Relaxed structures: P42/mnm SnO2(100) on P63/mmc AgAlO2(11-20)

4 cells of SnO2(100) on 1 of AgAlO2(11-20), with [010] along [1-100]; the film is strained by +4.6% and −4.7% in the plane and −0.4% along its normal. The learned potential PET-MAD placed the film on the substrate, for up to three pairs of terminations. DFT then relaxed up to 6 Å on each side of the interface, with the rest of the substrate held and the rest of the film rigid, and the same atoms of each slab alone.

The interface (26 Ag, 26 Al, 116 O and 32 Sn atoms), relaxed in r2SCAN+rVV10:
200
Lattice="4.9696 0 0 0 12.2236 0 0 0 50.4" pbc="T T F"
Ag 3.475 3.053 6.518
Ag 1.503 9.163 6.519
O 3.514 0.934 6.58
O 3.511 5.17 6.584
O 1.46 7.045 6.581
O 1.459 11.281 6.587
Al 0.001 6.108 6.883
Al 0.001 12.221 6.883
Al 2.485 6.11 7.939
Al 2.485 12.222 7.937
Ag 0.902 3.055 8.015
Ag 4.072 9.167 8.014
O 0.892 0.98 8.101
O 0.891 5.129 8.102
O 4.079 7.09 8.1
O 4.079 11.242 8.103
O 3.331 0.947 9.483
Ag 3.35 3.056 9.465
O 3.33 5.163 9.484
O 1.64 7.058 9.483
Ag 1.623 9.167 9.465
O 1.639 11.276 9.483
Al 4.969 0 9.559
Al 4.969 6.112 9.558
Al 2.484 0.001 10.912
O 0.833 0.955 10.947
Ag 0.843 3.057 10.92
O 0.832 5.155 10.947
Al 2.485 6.112 10.912
O 4.137 7.067 10.947
Ag 4.129 9.168 10.92
O 4.136 11.268 10.948
Al 0 0 12.367
O 3.313 0.954 12.367
Ag 3.313 3.056 12.367
O 3.313 5.158 12.367
Al 0 6.112 12.367
O 1.657 7.065 12.367
Ag 1.657 9.168 12.367
O 1.657 11.27 12.367
Al 2.485 0 13.801
O 0.828 0.954 13.801
Ag 0.828 3.056 13.801
O 0.828 5.158 13.801
Al 2.485 6.112 13.801
O 4.141 7.065 13.801
Ag 4.141 9.168 13.801
O 4.141 11.27 13.801
Al 0 0 15.236
O 3.313 0.954 15.236
Ag 3.313 3.056 15.236
O 3.313 5.158 15.236
Al 0 6.112 15.236
O 1.657 7.065 15.236
Ag 1.657 9.168 15.236
O 1.657 11.27 15.236
Al 2.485 0 16.67
O 0.828 0.954 16.67
Ag 0.828 3.056 16.67
O 0.828 5.158 16.67
Al 2.485 6.112 16.67
O 4.141 7.065 16.67
Ag 4.141 9.168 16.67
O 4.141 11.27 16.67
Al 0 0 18.105
O 3.313 0.954 18.105
Ag 3.313 3.056 18.105
O 3.313 5.158 18.105
Al 0 6.112 18.105
O 1.657 7.065 18.105
Ag 1.657 9.168 18.105
O 1.657 11.27 18.105
O 0.823 0.951 19.543
O 0.823 5.164 19.546
O 4.135 7.074 19.538
Ag 4.157 9.169 19.526
O 4.136 11.264 19.54
Al 2.48 0.009 19.554
Ag 0.833 3.057 19.571
Al 2.48 6.106 19.554
Ag 1.696 9.171 20.857
Al 4.954 0 20.959
O 3.309 0.944 20.972
Ag 3.329 3.059 21.014
O 3.308 5.175 20.976
Al 4.953 6.119 20.959
O 1.639 7.069 20.999
O 1.64 11.274 21.001
O 0.828 0.947 22.42
O 0.826 5.178 22.424
O 4.095 7.087 22.434
Ag 4.288 9.174 22.408
O 4.097 11.261 22.436
Al 2.462 0.027 22.482
Ag 0.864 3.062 22.477
Al 2.459 6.098 22.483
Ag 1.872 9.177 23.512
Al 4.873 0.084 23.719
Al 4.87 6.046 23.72
O 3.312 1.004 23.779
O 3.309 5.125 23.785
Ag 3.353 3.064 23.897
O 1.557 7.122 23.921
O 1.559 11.233 23.923
O 0.691 3.068 25.175
O 0.117 9.18 25.333
O 0.101 0.168 25.509
O 0.1 5.968 25.51
Sn 1.187 7.639 26.024
Sn 1.188 10.72 26.025
Sn 1.263 1.558 26.341
Sn 1.264 4.579 26.341
O 2.352 9.18 26.845
O 2.349 6.152 26.96
O 2.349 12.208 26.96
O 2.388 3.068 27.145
O 4.776 1.585 27.75
O 4.8 7.639 27.651
O 4.8 10.721 27.651
O 4.777 4.552 27.75
Sn 3.771 6.149 28.533
Sn 3.758 9.18 28.456
Sn 3.771 12.211 28.533
Sn 3.757 3.069 28.674
O 2.769 7.669 29.437
O 2.769 10.691 29.437
O 2.765 1.504 29.487
O 2.764 4.634 29.487
O 0.305 0.016 29.983
O 0.315 3.068 30.018
O 0.305 6.12 29.983
O 0.299 9.18 29.971
Sn 1.26 1.54 30.921
Sn 1.26 4.596 30.921
Sn 1.26 7.652 30.921
Sn 1.26 10.708 30.921
O 2.18 0.016 31.902
O 2.18 3.072 31.902
O 2.18 6.128 31.902
O 2.18 9.184 31.902
O 4.665 1.544 32.308
O 4.665 4.6 32.308
O 4.665 7.656 32.308
O 4.665 10.712 32.308
Sn 3.745 0.012 33.287
Sn 3.745 3.068 33.287
Sn 3.745 6.124 33.287
Sn 3.745 9.18 33.287
O 2.824 1.536 34.267
O 2.824 4.592 34.267
O 2.824 7.648 34.267
O 2.824 10.704 34.267
O 0.339 0.008 34.674
O 0.339 3.064 34.674
O 0.339 6.12 34.674
O 0.339 9.175 34.674
Sn 1.26 1.54 35.654
Sn 1.26 4.596 35.654
Sn 1.26 7.652 35.654
Sn 1.26 10.708 35.654
O 2.18 0.016 36.635
O 2.18 3.072 36.635
O 2.18 6.128 36.635
O 2.18 9.184 36.635
O 4.665 1.544 37.04
O 4.665 4.6 37.04
O 4.665 7.656 37.04
O 4.665 10.712 37.04
Sn 3.745 0.012 38.02
Sn 3.745 3.068 38.02
Sn 3.745 6.124 38.02
Sn 3.745 9.18 38.02
O 2.823 1.54 38.993
O 2.823 4.596 38.993
O 2.823 7.652 38.993
O 2.823 10.708 38.993
O 0.328 0.012 39.417
O 0.328 3.068 39.417
O 0.328 6.124 39.417
O 0.328 9.18 39.417
Sn 1.265 1.54 40.382
Sn 1.265 4.596 40.382
Sn 1.265 7.652 40.382
Sn 1.265 10.707 40.382
O 2.231 0.012 41.328
O 2.231 3.068 41.328
O 2.231 6.124 41.328
O 2.231 9.18 41.328
O 4.803 1.54 41.865
O 4.803 4.596 41.865
O 4.803 7.652 41.865
O 4.803 10.708 41.865
Sn 3.697 0.012 42.759
Sn 3.697 3.068 42.759
Sn 3.697 6.124 42.759
Sn 3.697 9.18 42.759
O 3.119 1.54 43.853
O 3.119 4.596 43.853
O 3.119 7.652 43.853
O 3.119 10.708 43.853

The strained slab of P42/mnm SnO2(100) alone (64 O and 32 Sn atoms), relaxed in r2SCAN+rVV10:
96
Lattice="4.9696 0 0 0 12.2236 0 0 0 32" pbc="T T F"
O 0.594 0.016 6.627
O 0.594 3.072 6.627
O 0.594 6.128 6.627
O 0.594 9.184 6.627
Sn 1.175 1.544 7.718
Sn 1.175 4.6 7.718
Sn 1.175 7.656 7.718
Sn 1.176 10.712 7.718
O 2.293 0.017 8.604
O 2.293 3.072 8.605
O 2.293 6.128 8.604
O 2.293 9.184 8.605
O 4.689 1.544 9.152
O 4.689 4.6 9.152
O 4.689 7.656 9.152
O 4.689 10.712 9.152
Sn 3.715 0.016 10.09
Sn 3.715 3.072 10.091
Sn 3.715 6.128 10.09
Sn 3.715 9.184 10.091
O 2.779 1.544 11.055
O 2.779 4.601 11.055
O 2.779 7.657 11.055
O 2.779 10.712 11.055
O 0.3 0.016 11.482
O 0.3 3.072 11.482
O 0.3 6.128 11.482
O 0.301 9.184 11.482
Sn 1.228 1.544 12.451
Sn 1.228 4.6 12.451
Sn 1.228 7.655 12.451
Sn 1.228 10.711 12.451
O 2.147 0.02 13.432
O 2.147 3.076 13.432
O 2.147 6.132 13.432
O 2.147 9.188 13.432
O 4.633 1.548 13.837
O 4.633 4.604 13.837
O 4.633 7.66 13.837
O 4.633 10.716 13.837
Sn 3.712 0.016 14.817
Sn 3.712 3.072 14.817
Sn 3.712 6.128 14.817
Sn 3.712 9.184 14.817
O 2.791 1.54 15.797
O 2.791 4.596 15.797
O 2.791 7.652 15.797
O 2.791 10.708 15.797
O 0.306 0.012 16.204
O 0.306 3.067 16.204
O 0.306 6.123 16.204
O 0.306 9.179 16.204
Sn 1.228 1.544 17.183
Sn 1.228 4.6 17.183
Sn 1.228 7.655 17.183
Sn 1.228 10.711 17.183
O 2.147 0.02 18.164
O 2.147 3.076 18.164
O 2.147 6.132 18.164
O 2.147 9.188 18.164
O 4.633 1.548 18.57
O 4.633 4.604 18.57
O 4.633 7.66 18.57
O 4.633 10.716 18.57
Sn 3.712 0.016 19.549
Sn 3.712 3.072 19.549
Sn 3.712 6.128 19.549
Sn 3.712 9.184 19.549
O 2.79 1.544 20.522
O 2.79 4.6 20.522
O 2.79 7.656 20.522
O 2.79 10.712 20.522
O 0.296 0.016 20.947
O 0.296 3.072 20.947
O 0.296 6.128 20.947
O 0.296 9.184 20.947
Sn 1.233 1.544 21.911
Sn 1.233 4.599 21.911
Sn 1.233 7.655 21.911
Sn 1.233 10.711 21.911
O 2.198 0.016 22.857
O 2.198 3.072 22.857
O 2.198 6.128 22.857
O 2.198 9.184 22.857
O 4.771 1.544 23.394
O 4.771 4.6 23.394
O 4.771 7.655 23.394
O 4.771 10.711 23.394
Sn 3.665 0.016 24.289
Sn 3.665 3.072 24.289
Sn 3.665 6.128 24.289
Sn 3.665 9.184 24.289
O 3.086 1.544 25.382
O 3.086 4.6 25.382
O 3.086 7.656 25.382
O 3.086 10.712 25.382
